Crystal record: Ba3NbO5 (Immm)

Ba3NbO5 was built from Ba3IrO5 (Immm; itself a constructed crystal) by replacing Ir by Nb.

The geometry is from PBEsol (Quantum ESPRESSO, 45 Ry cutoff) under symmetry constraints. Values from the machine-learned potential MACE-MPA-0 follow a separate relaxation.

Computing times, on virtual CPUs of a shared Intel Xeon server
Method | k-points | One run
PBEsol (Quantum ESPRESSO) | 9×9×9 | 4.8 min on 8 CPUs
MS-PBEl (VASP) | 9×9×9 | not given
r2SCAN (GPAW) | 9×9×9 | not given
MACE-MPA-0 | n/a | under 1 s on 1 CPU
PBEsol+DMFT (w2dynamics) | 8×8×8 | not given
One run is the wall time to compute the 9-atom cell from scratch, at fixed geometry with those k-points, plus any analysis of its bands, orbitals and charges, which differs between methods. DMFT's k-points and times are for primitive cells, which can have fewer atoms, and one run covers its bands and all the iterations of its loop.

The density of states is a broadened average over interpolated bands, and can be 20% or more from the value at the Fermi level itself.

The crystal is orthorhombic (Immm). Its primitive cell in POSCAR format:
Ba3NbO5
1.0
-4.0256 0 0
0 6.0842 0
2.0128 -3.0421 -6.281
O Ba Nb
5 3 1
Direct
0 0.5 0
0.6153 0.8477 0.2306
0.3847 0.1523 0.7694
0.6153 0.3829 0.2306
0.3847 0.6171 0.7694
0 0 0
0.2174 0.7174 0.4349
0.7826 0.2826 0.5651
0.5 0.5 0

Property | PBEsol | MACE-MPA-0
Formation energy (eV/atom) | −2.761 | −2.744
Volume per atom (Å³) | 17.09 | 18.46
Bulk modulus (GPa) | n/a | 57
Density of states at E_F (states/eV per atom) | 0.45 | n/a

It has no band gap in PBEsol. Dynamical mean-field theory (PBEsol+DMFT in w2dynamics; U = 3.1 eV and J = 0.48 eV on Nb d; a static U of 8 eV on O p) describes the paramagnet at 600 K. Such results depend on U and J, and some true Mott insulators stay metals. The paramagnet is a metal whose quasiparticles are damped, so its mass enhancement is rough. It has a mass enhancement of 1.4 and no large unscreened d moment.

At 0 K, MACE-MPA-0 finds it unstable, with imaginary vibration at the zone centre (down to 45i cm⁻¹).